Relaxed surfaces of InSrLaO4 (Pmc21)

Miller indices refer to the conventional cell with roughly a = 3.4 Å, b = 6.1 Å, c = 10.1 Å. A slab's termination, or an adsorbate's site, needn't be the most stable one. Unless it was free, the lattice is the bulk crystal's, which may come from another functional.

A (110) slab (8 In, 8 La, 32 O and 8 Sr atoms), relaxed in r2SCAN:
56
Lattice="6.9828 0 0 0 10.0393 0 0 0 27.8678" pbc="T T F"
O 1.618 4.735 8.219
La 2.479 6.704 8.252
O 5.699 3.133 8.392
Sr 3.297 3.061 8.74
In 6.494 4.971 8.828
O 4.47 5.877 8.888
O 0.285 6.976 9.062
O 4.251 0.418 9.617
O 1.483 1.848 9.823
Sr 5.268 8.203 9.855
La 6.12 1.755 10.149
O 2.772 7.984 10.323
In 2.292 0.045 10.428
O 6.775 4.642 10.958
O 0.209 9.437 11.012
O 4.103 3.088 11.225
La 0.892 6.879 11.432
In 4.785 4.986 11.831
Sr 1.654 3.291 11.867
O 5.508 6.975 12.102
O 2.55 0.417 12.534
O 2.725 5.58 12.478
O 6.65 1.941 12.673
Sr 3.522 8.161 12.975
In 0.416 10.03 13.167
La 4.324 1.779 13.316
O 1.039 8.018 13.602
O 5.123 4.539 13.93
O 5.332 9.558 13.937
O 2.434 2.998 14.266
La 6.132 6.799 14.552
In 3.057 5.011 14.701
Sr 6.933 3.141 14.893
O 3.806 6.961 15.195
O 0.922 5.437 15.334
O 0.748 0.56 15.389
O 4.948 1.955 15.766
Sr 1.819 8.311 16
In 5.671 10.005 16.037
La 2.581 1.859 16.436
O 6.353 8.107 16.643
O 3.264 4.417 16.855
O 3.68 9.661 16.91
In 1.181 5.065 17.44
O 0.7 2.964 17.545
La 4.336 6.774 17.719
Sr 5.187 3.183 18.013
O 1.99 6.868 18.044
O 6.205 5.438 18.251
O 3.188 1.956 18.805
O 5.986 0.857 18.98
In 3.961 9.991 19.04
Sr 0.176 8.081 19.127
O 4.757 8.153 19.476
La 0.994 1.685 19.616
O 1.855 9.754 19.649

A (110) slab (8 In, 8 La, 32 O and 8 Sr atoms), relaxed in r2SCAN:
56
Lattice="6.9828 0 0 0 10.0393 0 0 0 27.8326" pbc="T T F"
O 1.24 1.777 8.294
O 4.334 0.482 8.529
Sr 5.134 8.366 8.491
La 6.004 2.023 8.73
In 2.221 0.079 8.921
O 2.796 8.055 8.968
O 6.839 4.699 9.454
O 0.198 9.275 9.455
O 4.203 3.153 9.871
La 0.999 6.83 9.878
Sr 1.766 3.272 10.191
In 4.909 5.006 10.436
O 5.516 7.018 10.537
O 2.456 0.446 11.05
O 2.754 5.602 10.986
O 6.621 1.899 11.062
Sr 3.512 8.19 11.509
In 0.381 9.979 11.629
La 4.305 1.7 11.809
O 1.061 7.945 12.039
O 5.159 4.633 12.521
O 5.364 9.525 12.467
O 2.422 3.03 12.72
La 6.175 6.822 13.012
In 3.002 5.034 13.191
Sr 6.955 3.191 13.306
O 3.79 6.97 13.683
O 0.762 0.489 13.836
O 0.962 5.508 13.996
O 4.917 1.951 14.149
Sr 1.752 8.21 14.526
In 5.705 0.015 14.642
La 2.532 1.802 14.82
O 6.285 8.05 15.112
O 3.548 9.653 15.312
O 3.343 4.506 15.366
O 0.663 2.925 15.793
La 4.402 6.72 16.023
In 1.343 4.959 16.204
Sr 5.195 3.17 16.323
O 5.953 0.583 16.846
O 6.25 5.466 16.783
O 2.086 6.918 16.77
O 3.191 1.999 17.296
In 3.798 10.026 17.397
Sr 6.941 8.292 17.642
La 0.725 1.811 17.955
O 4.504 8.173 17.961
O 1.527 4.256 18.378
O 1.867 9.719 18.379
O 5.911 3.036 18.864
In 6.485 5.099 18.912
La 2.703 7.043 19.102
Sr 3.573 3.346 19.342
O 4.373 5.502 19.304
O 0.484 6.796 19.539

A (111) slab (8 In, 8 La, 32 O and 8 Sr atoms), relaxed in r2SCAN with the first 25 atoms held:
56
Lattice="6.9828 0 0 1.7488 10.4852 0 0 0 26.2434" pbc="T T F"
Sr 7.022 7.302 10.908
O 6.03 9.67 11.023
Sr 3.447 1.927 11.346
O 4.558 6.93 11.417
In 6.534 3.723 11.643
In 3.934 8.963 11.653
O 1.423 0.479 11.796
La 2.661 5.474 11.94
O 1.852 8.302 12.304
La 6.059 0.102 12.373
O 4.438 3.965 12.559
O 7.296 5.47 12.63
O 4.161 1.025 13.613
O 6.868 2.659 13.632
Sr 5.273 6.429 13.805
O 4.281 8.797 13.92
Sr 1.698 1.054 14.243
O 2.809 6.057 14.313
In 4.785 2.85 14.54
In 2.185 8.09 14.55
O 8.406 10.091 14.692
La 0.912 4.602 14.837
O 7.086 7.429 15.201
La 6.059 9.714 15.27
O 2.69 3.092 15.456
O 7.457 2.91 7.989
Sr 1.626 8.261 8.011
O 3.423 4.585 8.155
Sr 5.043 2.777 8.324
O 7.757 10.428 8.333
O 6.303 7.849 8.46
O 3.216 1.265 8.942
In 1.406 4.464 8.922
In 5.746 9.839 8.925
La 4.508 6.384 9.02
La 0.862 1.06 9.282
O 3.627 9.041 9.28
O 1.978 6.401 9.672
O 6.195 4.927 9.79
O 5.908 1.908 10.732
O 1.674 3.539 10.873
O 5.567 4.528 15.628
O 5.068 1.625 16.456
O 4.249 10.467 16.738
Sr 3.467 5.419 16.9
O 2.516 7.961 17.097
Sr 6.893 0.085 17.153
O 1.005 5.216 17.229
In 2.994 2.064 17.312
In 7.364 7.168 17.275
O 6.663 9.122 17.68
La 6.22 3.605 17.808
O 0.94 2.086 17.953
O 5.319 6.691 17.964
La 4.456 8.664 18.258
O 4.013 3.519 18.376

A (101) slab (8 In, 8 La, 32 O and 8 Sr atoms), relaxed in r2SCAN with the first 20 atoms held:
56
Lattice="6.0455 0 0 0 10.6301 0 0 0 28.4968" pbc="T T F"
O 0.091 3.492 11.946
La 4.083 4.689 12.362
O 3.664 10.188 12.426
O 0.781 0.547 12.77
Sr 1.055 6.06 12.839
O 3.149 7.345 13.287
In 1.501 2.45 13.433
O 5.955 8.233 13.596
La 1.963 9.429 14.012
O 2.382 4.298 14.076
O 5.264 5.287 14.421
Sr 4.991 0.17 14.489
O 2.897 1.455 14.937
In 4.544 7.191 15.083
O 0.091 2.344 15.246
La 4.083 3.54 15.662
O 3.664 9.039 15.726
Sr 1.055 4.911 16.14
O 0.781 10.028 16.071
O 3.149 6.196 16.587
O 5.286 7.68 7.925
Sr 5.055 2.51 8.029
O 3.212 3.791 8.652
O 0.048 4.647 8.88
In 4.65 9.329 8.858
O 3.924 0.577 9.006
La 4.184 5.8 9.012
O 0.727 1.724 9.537
Sr 1.06 7.164 9.556
O 3.101 8.455 10.029
In 1.568 3.616 10.079
La 2.008 0.1 10.543
O 0.018 9.328 10.471
O 2.405 5.481 10.825
O 5.278 6.461 11.142
Sr 5.025 1.348 11.241
O 2.903 2.562 11.691
In 4.536 8.318 11.859
In 1.519 1.319 16.579
O 5.94 7.114 16.877
La 1.971 8.23 17.255
O 2.354 3.109 17.425
O 5.241 4.081 17.752
Sr 5.004 9.57 17.92
O 2.96 0.376 18.08
In 4.601 6.04 18.378
O 6 1.236 18.665
La 3.984 2.44 19.034
O 3.592 7.834 19.012
Sr 1.058 3.759 19.448
O 0.995 8.971 19.535
In 1.552 0.282 19.672
O 3.135 5.035 19.779
O 0.295 6.022 19.753
La 2.073 6.97 20.499
O 2.318 1.9 20.605

A (100) slab (6 In, 6 La, 24 O and 6 Sr atoms), relaxed in r2SCAN:
42
Lattice="6.0455 0 0 0 10.0393 0 0 0 26.1234" pbc="T T F"
O 3.792 1.841 7.917
O 5.098 8.134 7.976
In 4.527 10.037 8.234
La 2.081 1.873 9.516
Sr 5.033 3.259 9.543
La 4.067 6.641 9.487
O 0.019 0.595 9.601
Sr 0.969 8.259 9.581
O 2.965 4.47 9.678
O 3.024 9.635 9.724
O 5.946 5.559 9.856
O 3.659 1.949 11.293
O 0.796 2.989 11.31
In 1.514 5.016 11.266
O 2.391 6.986 11.261
O 5.254 8.06 11.287
In 4.506 10.035 11.45
Sr 4.977 3.217 13.049
O 2.922 4.588 13.022
La 4.118 6.776 13.029
O 5.933 0.503 13.05
La 1.927 1.757 13.094
O 0.113 5.523 13.073
Sr 1.068 8.237 13.075
O 3.124 9.608 13.101
In 1.54 5.015 14.673
O 0.791 3.041 14.837
O 2.386 6.969 14.831
O 5.25 8.009 14.814
O 3.655 1.966 14.863
In 4.531 10.036 14.858
O 0.1 0.539 16.267
O 3.021 4.615 16.399
O 3.08 9.489 16.445
Sr 5.076 3.24 16.542
O 6.026 5.614 16.522
La 1.978 1.622 16.636
La 3.964 6.892 16.607
Sr 1.012 8.279 16.58
In 1.519 5.017 17.89
O 0.948 3.115 18.148
O 2.253 6.86 18.206
